Relaxed surfaces of ZnGa9As9S (R3m)

Miller indices refer to the conventional cell with roughly a = 4.0 Å, c = 97.3 Å. A slab's termination, or an adsorbate's site, needn't be the most stable one. Unless it was free, the lattice is the bulk crystal's, which may come from another functional.

A (11-20) slab (54 As, 54 Ga, 6 S and 6 Zn atoms), relaxed in r2SCAN+rVV10:
120
Lattice="6.8897 0 0 2.2966 32.4448 0 0 0 23.8845" pbc="T T F"
As 6.806 2.455 6.719
As 2.209 5.724 6.705
As 4.504 8.996 6.695
As 6.808 12.258 6.693
As 2.224 15.517 6.691
As 4.53 18.777 6.693
As 6.836 22.036 6.691
As 2.241 25.302 6.707
As 4.522 28.584 6.7
S 6.963 31.601 7.124
Ga 2.012 3.408 7.413
Ga 4.315 6.677 7.397
Ga 6.615 9.938 7.389
Ga 2.03 13.198 7.387
Ga 4.336 16.457 7.387
Ga 6.642 19.716 7.387
Ga 2.055 22.978 7.393
Ga 4.349 26.254 7.394
Ga 6.625 29.43 7.477
Zn 6.719 0.253 7.584
Ga 5.819 3.18 8.847
Ga 1.22 6.437 8.845
Ga 3.523 9.698 8.843
Ga 5.827 12.957 8.843
Ga 1.244 16.214 8.842
Ga 3.55 19.474 8.842
Ga 5.852 22.736 8.838
Ga 8.16 25.985 8.867
Ga 3.559 29.273 8.859
As 3.511 2.371 8.992
As 5.804 5.634 8.978
As 1.216 8.893 8.97
As 3.52 12.153 8.97
As 5.825 15.412 8.97
As 8.132 18.669 8.968
As 3.546 21.929 8.971
As 5.847 25.193 8.962
As 8.158 28.433 9.018
Zn 5.786 32.421 8.997
S 3.539 31.577 9.084
As 6.926 2.381 10.905
As 2.335 5.654 10.904
As 4.638 8.913 10.901
As 6.943 12.169 10.9
As 2.359 15.427 10.9
As 4.664 18.686 10.901
As 6.97 21.941 10.895
As 2.387 25.192 10.914
As 4.681 28.461 10.895
Ga 2.343 3.199 10.991
Ga 4.643 6.457 10.985
Ga 6.947 9.713 10.984
Ga 2.363 12.97 10.985
Ga 4.668 16.229 10.985
Ga 6.974 19.485 10.982
Ga 2.391 22.738 10.99
Ga 4.692 26.004 10.979
Ga 6.981 29.267 11.01
S 6.973 31.578 10.966
Zn 2.36 32.425 11.027
Ga 5.788 3.199 12.894
Ga 1.198 6.457 12.899
Ga 3.502 9.713 12.901
Ga 5.808 12.97 12.9
Ga 1.223 16.229 12.899
Ga 3.529 19.485 12.902
Ga 5.835 22.738 12.894
Ga 8.137 26.004 12.905
Ga 3.536 29.267 12.874
S 3.528 31.578 12.919
Zn 5.805 32.425 12.857
As 3.482 2.381 12.979
As 5.78 5.654 12.981
As 1.193 8.913 12.983
As 3.498 12.169 12.985
As 5.804 15.427 12.984
As 8.109 18.686 12.983
As 3.525 21.941 12.99
As 5.832 25.192 12.97
As 8.125 28.461 12.99
S 6.983 31.577 14.8
As 6.956 2.371 14.892
As 2.359 5.634 14.907
As 4.661 8.893 14.915
As 6.964 12.153 14.915
As 2.38 15.412 14.915
As 4.687 18.669 14.916
As 6.991 21.929 14.913
As 2.402 25.193 14.922
As 4.714 28.433 14.867
Zn 2.341 32.421 14.888
Ga 2.374 3.18 15.038
Ga 4.665 6.437 15.039
Ga 6.967 9.698 15.041
Ga 2.383 12.957 15.042
Ga 4.689 16.214 15.043
Ga 6.995 19.474 15.042
Ga 2.408 22.736 15.046
Ga 4.715 25.985 15.017
Ga 7.004 29.273 15.025
Zn 3.274 0.253 16.301
Ga 3.18 29.43 16.407
Ga 5.456 3.408 16.471
Ga 0.871 6.677 16.488
Ga 3.17 9.938 16.495
Ga 5.475 13.198 16.497
Ga 7.781 16.457 16.497
Ga 3.198 19.716 16.497
Ga 5.5 22.978 16.492
Ga 7.794 26.254 16.491
S 3.519 31.601 16.76
As 3.362 2.455 17.165
As 5.654 5.724 17.18
As 1.059 8.996 17.189
As 3.363 12.258 17.191
As 5.669 15.517 17.193
As 7.975 18.777 17.192
As 3.391 22.036 17.194
As 5.686 25.302 17.177
As 7.967 28.584 17.185

A (1 0 -1 40) slab (54 As, 54 Ga, 6 S and 6 Zn atoms), relaxed in r2SCAN+rVV10 with the first 40 atoms held:
120
Lattice="3.9778 0 0 0 56.2349 0 0 0 24.0203" pbc="T T F"
As 0 40.81 10.945
As 0 12.628 11.036
Ga 1.989 14.036 11.033
As 0 18.265 11.018
Ga 1.989 19.672 11.015
As 0 23.901 11
Ga 1.989 25.309 10.997
As 0 29.537 10.982
Ga 1.989 30.945 10.979
As 0 35.173 10.963
Ga 1.989 36.582 10.96
Ga 1.989 42.211 10.952
As 0 1.357 11.07
Ga 1.989 2.764 11.069
As 0 6.992 11.053
Ga 1.989 8.4 11.051
S 0 46.354 11.057
Zn 1.989 47.762 11.054
As 0 51.956 11.088
Ga 1.989 53.364 11.084
Ga 0 39.395 12.948
As 1.989 43.624 12.933
Ga 0 45.025 12.939
As 1.989 9.806 13.041
Ga 0 11.214 13.039
As 1.989 15.442 13.023
Ga 0 16.85 13.021
As 1.989 21.078 13.005
Ga 0 22.486 13.003
As 1.989 26.714 12.987
Ga 0 28.122 12.985
As 1.989 32.351 12.969
Ga 0 33.759 12.966
As 1.989 37.987 12.951
S 1.989 49.168 13.045
Zn 0 50.576 13.042
As 1.989 4.171 13.057
Ga 0 5.578 13.056
As 1.989 54.77 13.075
Ga 0 56.178 13.072
As 0 29.362 6.746
As 0 34.977 6.722
As 0 1.18 6.834
As 0 6.822 6.819
As 0 12.458 6.801
As 0 18.093 6.784
As 0 23.728 6.766
As 0 46.163 6.832
As 0 51.773 6.853
S 0 40.895 7.124
Ga 1.989 19.278 7.445
Ga 1.989 24.913 7.427
Ga 1.989 30.546 7.405
Ga 1.989 36.164 7.364
Ga 1.989 2.372 7.496
Ga 1.989 8.008 7.481
Ga 1.989 13.643 7.463
Ga 1.989 47.358 7.534
Ga 1.989 52.975 7.519
Zn 1.989 41.95 7.659
Ga 0 22.528 8.934
Ga 0 28.163 8.917
Ga 0 33.794 8.904
As 1.989 38.02 8.918
Ga 0 39.424 8.932
Ga 0 5.621 8.987
Ga 0 11.256 8.97
As 1.989 15.476 9.038
Ga 0 16.892 8.952
As 1.989 21.111 9.02
As 1.989 26.747 9.002
As 1.989 32.379 8.982
Zn 0 45.122 8.99
Ga 0 50.605 9.027
Ga 0 56.229 9.008
As 1.989 4.202 9.069
As 1.989 9.84 9.055
As 1.989 49.166 9.112
As 1.989 54.8 9.084
S 1.989 43.666 9.151
As 0 35.212 14.947
As 0 40.85 14.921
As 0 46.475 14.9
As 0 7.021 15.044
As 0 12.665 15.024
As 0 18.302 15.005
As 0 23.939 14.987
As 0 29.577 14.968
Ga 1.989 30.994 15.049
Ga 1.989 36.629 15.033
Ga 1.989 42.275 15.011
Ga 1.989 47.905 14.998
S 0 51.959 14.971
As 0 1.304 15.102
Ga 1.989 2.728 15.114
Ga 1.989 8.436 15.114
Ga 1.989 14.081 15.098
Ga 1.989 19.719 15.081
Ga 1.989 25.355 15.064
Zn 1.989 53.415 15.064
Ga 0 50.279 16.449
Ga 0 33.391 16.535
Ga 0 39.031 16.506
Ga 0 44.657 16.484
Ga 0 5.167 16.603
Ga 0 10.838 16.606
Ga 0 16.478 16.591
Ga 0 22.116 16.573
Ga 0 27.754 16.555
Zn 0 55.627 16.565
As 1.989 49.101 17.141
S 1.989 54.521 17.067
As 1.989 20.934 17.24
As 1.989 26.573 17.222
As 1.989 32.21 17.206
As 1.989 37.846 17.182
As 1.989 43.466 17.168
As 1.989 3.99 17.261
As 1.989 9.658 17.273
As 1.989 15.297 17.258

A (11-23) slab (54 As, 54 Ga, 6 S and 6 Zn atoms), relaxed in r2SCAN+rVV10 with the first 44 atoms held:
120
Lattice="6.8897 0 0 -1.1483 32.5057 0 0 0 25.701" pbc="T T F"
As 4.593 8.676 10.74
Ga 0 9.488 10.79
As 0 11.936 10.94
Ga 2.297 12.748 10.99
As 2.297 15.196 11.14
Ga 4.593 16.009 11.19
As 4.593 18.456 11.34
Ga 0 19.269 11.39
As 0 21.717 11.54
Ga 2.297 22.53 11.59
As 2.297 24.978 11.74
Ga 4.593 25.791 11.79
As 4.593 28.238 11.94
Ga 0 29.04 11.989
S 0 31.34 12.13
Zn 2.297 32.153 12.18
As 3.445 2.035 12.326
Ga 5.741 2.849 12.376
As 5.741 5.295 12.526
Ga 1.148 6.106 12.576
As 1.148 8.554 12.726
Ga 3.445 9.367 12.775
As 3.445 11.814 12.925
Ga 5.741 12.627 12.975
As 5.741 15.074 13.125
Ga 1.148 15.887 13.175
As 1.148 18.335 13.325
Ga 3.445 19.148 13.375
As 3.445 21.595 13.525
Ga 5.741 22.408 13.575
As 5.741 24.856 13.725
Ga 1.148 25.669 13.775
As 1.148 28.117 13.925
Ga 3.445 28.918 13.974
S 3.445 31.218 14.115
Zn 5.741 32.031 14.165
As 0 1.914 14.311
Ga 2.297 2.727 14.361
As 2.297 5.174 14.511
Ga 4.593 5.985 14.561
As 4.593 8.432 14.711
Ga 0 9.245 14.761
As 0 11.692 14.911
Ga 2.297 12.505 14.96
As -0.066 12.036 6.799
As 2.171 15.581 6.936
As 4.468 18.796 7.133
As -0.14 22.064 7.327
Ga 1.844 13.221 7.416
As 2.15 25.318 7.522
Ga 4.295 16.43 7.682
As 4.43 28.589 7.717
Ga -0.316 19.7 7.864
As 3.292 2.374 8.129
Ga 1.975 22.953 8.057
As 5.583 5.635 8.331
Ga 4.26 26.215 8.256
S -0.011 31.573 8.29
As 0.895 8.91 8.532
Ga -0.348 29.377 8.511
Zn 3.185 0.11 8.811
Ga 5.859 12.777 8.832
Ga 5.386 3.283 8.864
As 3.472 12.101 8.908
Ga 0.802 6.546 9.069
Ga 1.171 16.099 9.115
Ga 3.026 9.748 9.209
As 5.766 15.252 9.179
Ga 3.486 19.358 9.318
As 1.176 18.553 9.367
Ga 5.781 22.619 9.522
As 3.471 21.812 9.56
Ga 1.19 25.857 9.724
As 5.762 25.075 9.756
Ga 3.492 29.124 9.926
As 1.191 28.3 9.985
S 3.468 31.428 10.24
Zn 5.715 32.265 10.216
Ga 2.335 2.951 10.313
As 0.019 2.15 10.351
Ga 4.616 6.223 10.515
As 2.316 5.393 10.558
As 2.324 14.951 15.11
Ga 4.642 15.746 15.224
As 4.62 18.204 15.311
Ga 0.045 18.997 15.432
As 0.026 21.458 15.508
Ga 2.34 22.251 15.635
As 2.317 24.716 15.709
Ga 4.639 25.482 15.832
As 4.639 27.941 15.873
Ga 0.053 28.746 16.032
S 0.027 31.078 16.008
Zn 2.279 31.893 16.124
As 3.468 1.785 16.296
Ga 5.792 2.554 16.424
As 5.762 5.032 16.499
Ga 1.21 5.784 16.603
As 1.325 8.288 16.613
Ga 5.424 12.7 16.557
Ga 0.846 15.92 16.74
Ga 3.61 9.382 16.765
Ga 3.13 19.164 16.939
As 3.287 11.75 17.13
Ga 5.42 22.406 17.137
Ga 0.813 25.662 17.334
As 5.613 14.961 17.359
Ga 3.1 28.822 17.466
As 1.014 18.189 17.557
Zn 5.482 32.063 17.567
As 3.302 21.439 17.757
Ga 1.944 2.677 17.92
As 5.595 24.684 17.959
S 3.436 30.98 17.962
Ga 4.212 5.908 18.107
Ga 6.452 8.403 18.11
As 0.988 27.951 18.165
As 6.729 1.724 18.538
As 2.106 4.975 18.752
As 4.332 8.232 18.958

A (11-26) slab (54 As, 54 Ga, 6 S and 6 Zn atoms), relaxed in r2SCAN+rVV10 with the first 52 atoms held:
120
Lattice="6.8897 0 0 2.2966 32.6877 0 0 0 27.4604" pbc="T T F"
As 5.741 14.143 11.302
S 6.89 30.439 11.296
Ga 1.148 14.952 11.401
Zn 2.297 31.248 11.395
As 6.89 0.935 11.687
As 8.038 17.386 11.7
Ga 2.297 1.744 11.786
Ga 3.445 18.194 11.799
As 2.297 4.177 12.084
As 3.445 20.628 12.097
Ga 4.593 4.983 12.183
Ga 5.741 21.436 12.196
As 4.593 7.417 12.481
As 5.741 23.87 12.495
Ga 6.89 8.225 12.58
Ga 8.038 24.679 12.594
As 6.89 10.659 12.879
As 8.038 27.113 12.892
Ga 2.297 11.467 12.978
Ga 3.445 27.91 12.99
As 2.297 13.901 13.276
S 3.445 30.197 13.27
Ga 4.593 14.709 13.375
Zn 5.741 31.006 13.37
As 3.445 0.693 13.661
As 4.593 17.144 13.674
Ga 5.741 1.502 13.76
Ga 6.89 17.952 13.773
As 5.741 3.935 14.058
As 6.89 20.386 14.071
Ga 1.148 4.741 14.157
Ga 2.297 21.194 14.17
As 1.148 7.175 14.455
As 2.297 23.628 14.469
Ga 3.445 7.983 14.555
Ga 4.593 24.437 14.568
As 3.445 10.417 14.853
As 4.593 26.871 14.866
Ga 5.741 11.225 14.952
Ga 6.89 27.668 14.964
S 6.89 29.955 15.245
As 5.741 13.659 15.25
Ga 1.148 14.467 15.35
Zn 2.297 30.764 15.344
As 6.89 0.451 15.635
As 8.038 16.902 15.648
Ga 2.297 1.26 15.734
Ga 3.445 17.71 15.747
As 2.297 3.693 16.032
As 3.445 20.144 16.045
Ga 4.593 4.499 16.131
Ga 5.741 20.952 16.145
As 4.577 27.973 6.876
As 6.793 1.573 7.534
S 6.946 31.047 7.504
Ga 6.602 28.843 7.72
As 2.177 4.828 7.907
Zn 8.995 31.959 8.118
Ga 1.992 2.446 8.31
As 4.463 8.055 8.299
Ga 4.294 5.668 8.688
As 6.749 11.287 8.702
As 8.029 27.312 8.882
Ga 3.346 28.355 8.92
Ga 6.58 8.899 9.082
As 2.109 14.536 9.15
Ga 1.969 12.144 9.493
As 4.394 17.775 9.543
S 3.496 30.663 9.452
Zn 5.734 31.506 9.456
As 3.483 1.205 9.73
Ga 5.806 1.998 9.732
Ga 4.23 15.39 9.895
As 6.685 21.003 9.945
As 5.777 4.428 10.118
Ga 1.203 5.229 10.133
Ga 6.515 18.62 10.293
As 2.065 24.214 10.305
As 1.181 7.659 10.51
Ga 3.495 8.464 10.53
Ga 1.921 21.839 10.689
As 3.472 10.896 10.905
Ga 5.782 11.707 10.93
As 4.59 27.386 10.881
Ga 6.974 28.114 10.913
Ga 4.197 25.005 11.022
As 4.613 6.932 16.422
As 5.82 23.417 16.435
Ga 8.111 24.376 16.53
Ga 3.05 27.666 16.524
Ga 6.931 7.706 16.598
As 6.912 10.155 16.822
Zn 5.462 30.899 16.82
Ga 2.334 10.939 16.997
As 7.825 26.743 17.077
S 3.426 29.771 17.146
As 2.315 13.389 17.219
Ga 5.373 1.333 17.292
Ga 4.626 14.179 17.397
As 4.6 16.634 17.624
Ga 0.796 4.546 17.707
As 3.254 0.346 17.824
Ga 6.919 17.414 17.79
As 6.893 19.864 18.03
Ga 3.114 7.763 18.112
Ga 2.317 20.744 18.146
As 5.556 3.562 18.22
As 2.284 23.224 18.442
Ga 5.409 10.989 18.506
Ga 4.689 23.36 18.565
As 0.995 6.763 18.667
Ga 7.692 14.209 18.9
As 3.292 9.986 19.062
Ga 3.048 17.438 19.285
As 5.577 13.211 19.457
Ga 5.342 20.587 19.747
As 7.842 16.427 19.855
As 3.183 19.671 20.212
As 5.61 22.775 20.707
Ga 8.229 22.732 20.776

A (11-23) slab (54 As, 54 Ga, 6 S and 6 Zn atoms), relaxed in r2SCAN+rVV10 with the first 44 atoms held:
120
Lattice="6.8897 0 0 -1.1483 32.5057 0 0 0 25.701" pbc="T T F"
As 5.741 24.856 10.74
Ga 1.148 25.669 10.79
As 1.148 28.117 10.94
Ga 3.445 28.918 10.989
S 3.445 31.218 11.13
Zn 5.741 32.031 11.18
As 0 1.914 11.327
Ga 2.297 2.727 11.377
As 2.297 5.174 11.527
Ga 4.593 5.985 11.576
As 4.593 8.432 11.726
Ga 0 9.245 11.776
As 0 11.692 11.926
Ga 2.297 12.505 11.976
As 2.297 14.953 12.126
Ga 4.593 15.765 12.176
As 4.593 18.213 12.326
Ga 0 19.026 12.376
As 0 21.474 12.526
Ga 2.297 22.287 12.576
As 2.297 24.734 12.726
Ga 4.593 25.548 12.775
As 4.593 27.995 12.925
Ga 0 28.796 12.975
S 0 31.096 13.116
Zn 2.297 31.909 13.165
As 3.445 1.792 13.312
Ga 5.741 2.606 13.362
As 5.741 5.052 13.512
Ga 1.148 5.863 13.561
As 1.148 8.311 13.711
Ga 3.445 9.123 13.761
As 3.445 11.571 13.911
Ga 5.741 12.383 13.961
As 5.741 14.831 14.111
Ga 1.148 15.644 14.161
As 1.148 18.091 14.311
Ga 3.445 18.904 14.361
As 3.445 21.352 14.511
Ga 5.741 22.165 14.561
As 5.741 24.613 14.711
Ga 1.148 25.426 14.761
As 1.148 27.873 14.911
Ga 3.445 28.675 14.96
As 1.05 28.23 6.774
As 6.77 2.254 7.136
As 2.16 5.537 7.317
S 3.488 31.499 7.312
As 4.452 8.79 7.515
Ga 2.973 29.321 7.463
As -0.145 12.045 7.714
Zn 5.547 32.493 7.841
Ga 1.97 3.174 7.861
As 2.147 15.301 7.916
Ga 4.275 6.423 8.048
As 4.439 18.553 8.116
Ga -0.322 9.678 8.244
As -0.161 21.81 8.332
Ga 1.97 12.936 8.444
As 2.035 25.091 8.531
Ga 4.263 16.193 8.644
Ga 0.128 28.951 8.821
Ga -0.342 19.456 8.852
As 4.634 28.254 8.931
Ga 1.949 22.727 9.067
Ga 4.17 25.913 9.212
Zn 2.261 32.15 9.193
Ga 5.791 2.83 9.307
S 0.041 31.278 9.278
As 3.475 2.037 9.356
As 5.77 5.283 9.549
Ga 1.19 6.086 9.513
As 1.176 8.539 9.745
Ga 3.486 9.343 9.713
As 3.47 11.796 9.944
Ga 5.78 12.601 9.913
As 5.764 15.053 10.144
Ga 1.183 15.861 10.113
As 1.168 18.312 10.346
Ga 3.479 19.121 10.312
Ga 5.763 22.403 10.515
As 3.464 21.564 10.553
S 3.479 30.978 15.01
Zn 5.738 31.818 15.103
As 0.031 1.693 15.301
Ga 2.353 2.473 15.419
As 2.328 4.931 15.494
Ga 4.641 5.718 15.617
As 4.624 8.18 15.695
Ga 0.046 8.969 15.819
As 0.028 11.432 15.894
Ga 2.34 12.222 16.02
As 2.324 14.688 16.094
Ga 4.637 15.475 16.222
As 4.618 17.945 16.297
Ga 0.045 18.725 16.425
As 0.023 21.205 16.501
Ga -0.361 28.801 16.527
Ga 2.356 21.962 16.61
As 2.451 24.464 16.624
Zn 2.08 32.017 16.573
Ga 4.731 25.544 16.763
Ga 5.42 2.637 16.925
S 0.011 30.936 16.972
Ga 0.836 5.876 17.125
As 4.399 27.925 17.145
Ga 3.128 9.123 17.325
As 3.313 1.664 17.538
Ga 5.421 12.37 17.525
As 5.607 4.914 17.742
Ga 0.822 15.614 17.726
As 1.01 8.157 17.941
Ga 3.11 18.845 17.934
As 3.302 11.407 18.14
Ga 5.363 22.094 18.103
Ga 0.728 24.687 18.184
As 5.593 14.656 18.342
As 0.988 17.902 18.549
As 3.26 21.146 18.753
As 5.459 24.414 18.949

A (11-20) slab (81 As, 81 Ga, 9 S and 9 Zn atoms), relaxed in r2SCAN+rVV10 with the first 60 atoms held:
180
Lattice="6.8897 0 0 2.2966 32.4448 0 0 0 29.8511" pbc="T T F"
Zn 3.445 0.012 12.937
As 3.445 2.405 12.937
Ga 5.741 3.22 12.937
As 5.741 5.671 12.937
Ga 1.148 6.484 12.937
As 1.148 8.936 12.937
Ga 3.445 9.75 12.937
As 3.445 12.202 12.937
Ga 5.741 13.016 12.937
As 5.741 15.468 12.937
Ga 8.038 16.283 12.937
As 8.038 18.735 12.937
Ga 3.445 19.549 12.937
As 3.445 22.002 12.937
Ga 5.741 22.816 12.937
As 5.741 25.268 12.937
Ga 8.038 26.083 12.937
As 8.038 28.535 12.937
Ga 3.445 29.338 12.937
S 3.445 31.642 12.937
Zn 6.89 0.012 14.926
As 6.89 2.405 14.926
Ga 2.297 3.22 14.926
As 2.297 5.671 14.926
Ga 4.593 6.484 14.926
As 4.593 8.936 14.926
Ga 6.89 9.75 14.926
As 6.89 12.202 14.926
Ga 2.297 13.016 14.926
As 2.297 15.468 14.926
Ga 4.593 16.283 14.926
As 4.593 18.735 14.926
Ga 6.89 19.549 14.926
As 6.89 22.002 14.926
Ga 2.297 22.816 14.926
As 2.297 25.268 14.926
Ga 4.593 26.083 14.926
As 4.593 28.535 14.926
Ga 6.89 29.338 14.926
S 6.89 31.642 14.926
Zn 3.445 0.012 16.914
As 3.445 2.405 16.914
Ga 5.741 3.22 16.914
As 5.741 5.671 16.914
Ga 1.148 6.484 16.914
As 1.148 8.936 16.914
Ga 3.445 9.75 16.914
As 3.445 12.202 16.914
Ga 5.741 13.016 16.914
As 5.741 15.468 16.914
Ga 8.038 16.283 16.914
As 8.038 18.735 16.914
Ga 3.445 19.549 16.914
As 3.445 22.002 16.914
Ga 5.741 22.816 16.914
As 5.741 25.268 16.914
Ga 8.038 26.083 16.914
As 8.038 28.535 16.914
Ga 3.445 29.338 16.914
S 3.445 31.642 16.914
As 6.741 2.503 6.725
As 2.147 5.774 6.708
As 4.439 9.045 6.7
As 6.736 12.308 6.699
As 2.143 15.571 6.699
As 4.44 18.835 6.699
As 6.737 22.1 6.697
As 2.141 25.366 6.708
As 4.419 28.654 6.714
S 6.883 31.664 7.146
Ga 1.949 3.456 7.407
Ga 4.257 6.723 7.388
Ga 6.553 9.985 7.382
Ga 1.961 13.248 7.382
Ga 4.258 16.511 7.381
Ga 6.554 19.776 7.381
Ga 1.962 23.04 7.382
Ga 4.25 26.318 7.387
Ga 6.532 29.49 7.467
Zn 6.647 0.305 7.596
Ga 5.761 3.226 8.858
Ga 1.166 6.48 8.856
Ga 3.465 9.742 8.855
Ga 5.762 13.004 8.855
Ga 1.168 16.268 8.854
Ga 3.465 19.53 8.853
Ga 5.759 22.796 8.85
Ga 8.065 26.041 8.874
Ga 3.469 29.332 8.884
Zn 3.412 0.028 9.026
As 3.451 2.42 8.981
As 5.748 5.68 8.963
As 1.157 8.937 8.955
As 3.454 12.199 8.956
As 5.75 15.462 8.956
As 8.046 18.726 8.955
As 3.453 21.988 8.955
As 5.749 25.256 8.952
As 8.066 28.49 9.001
S 3.458 31.634 9.107
As 6.866 2.433 10.923
As 2.277 5.698 10.92
As 4.575 8.956 10.918
As 6.871 12.218 10.918
As 2.277 15.483 10.918
As 4.574 18.747 10.918
As 6.868 22.013 10.916
As 2.282 25.262 10.93
As 4.575 28.531 10.93
Zn 6.866 0.038 11.036
Ga 2.284 3.245 10.972
Ga 4.585 6.499 10.963
Ga 6.883 9.759 10.958
Ga 2.289 13.023 10.958
Ga 4.585 16.288 10.957
Ga 6.881 19.553 10.956
Ga 2.288 22.808 10.957
Ga 4.586 26.076 10.956
Ga 6.877 29.328 10.974
S 6.887 31.635 11.002
Zn 6.866 0.038 18.815
S 6.887 31.635 18.849
As 6.866 2.433 18.928
Ga 2.284 3.245 18.88
As 2.277 5.698 18.931
Ga 4.585 6.499 18.888
As 4.575 8.956 18.933
Ga 6.883 9.759 18.893
As 6.871 12.218 18.934
Ga 2.289 13.023 18.893
As 2.277 15.483 18.934
Ga 4.585 16.288 18.894
As 4.574 18.747 18.933
Ga 6.881 19.553 18.895
As 6.868 22.013 18.935
Ga 2.288 22.808 18.894
As 2.282 25.262 18.921
Ga 4.586 26.076 18.895
As 4.575 28.531 18.921
Ga 6.877 29.328 18.877
S 3.458 31.634 20.744
Zn 3.412 0.028 20.825
As 3.451 2.42 20.87
As 5.748 5.68 20.888
As 1.157 8.937 20.896
As 3.454 12.199 20.895
As 5.75 15.462 20.896
As 8.046 18.726 20.896
As 3.453 21.988 20.896
As 5.749 25.256 20.9
As 8.066 28.49 20.851
Ga 5.761 3.226 20.993
Ga 1.166 6.48 20.995
Ga 3.465 9.742 20.996
Ga 5.762 13.004 20.997
Ga 1.168 16.268 20.997
Ga 3.465 19.53 20.998
Ga 5.759 22.796 21.001
Ga 8.065 26.041 20.977
Ga 3.469 29.332 20.968
Zn 6.647 0.305 22.255
Ga 1.949 3.456 22.444
Ga 6.532 29.49 22.384
Ga 4.257 6.723 22.463
Ga 6.553 9.985 22.469
Ga 1.961 13.248 22.469
Ga 4.258 16.511 22.47
Ga 6.554 19.776 22.47
Ga 1.962 23.04 22.469
Ga 4.25 26.318 22.464
S 6.883 31.664 22.705
As 6.741 2.503 23.126
As 2.147 5.774 23.143
As 2.141 25.366 23.143
As 4.419 28.654 23.137
As 4.439 9.045 23.152
As 6.736 12.308 23.152
As 2.143 15.571 23.152
As 4.44 18.835 23.152
As 6.737 22.1 23.154
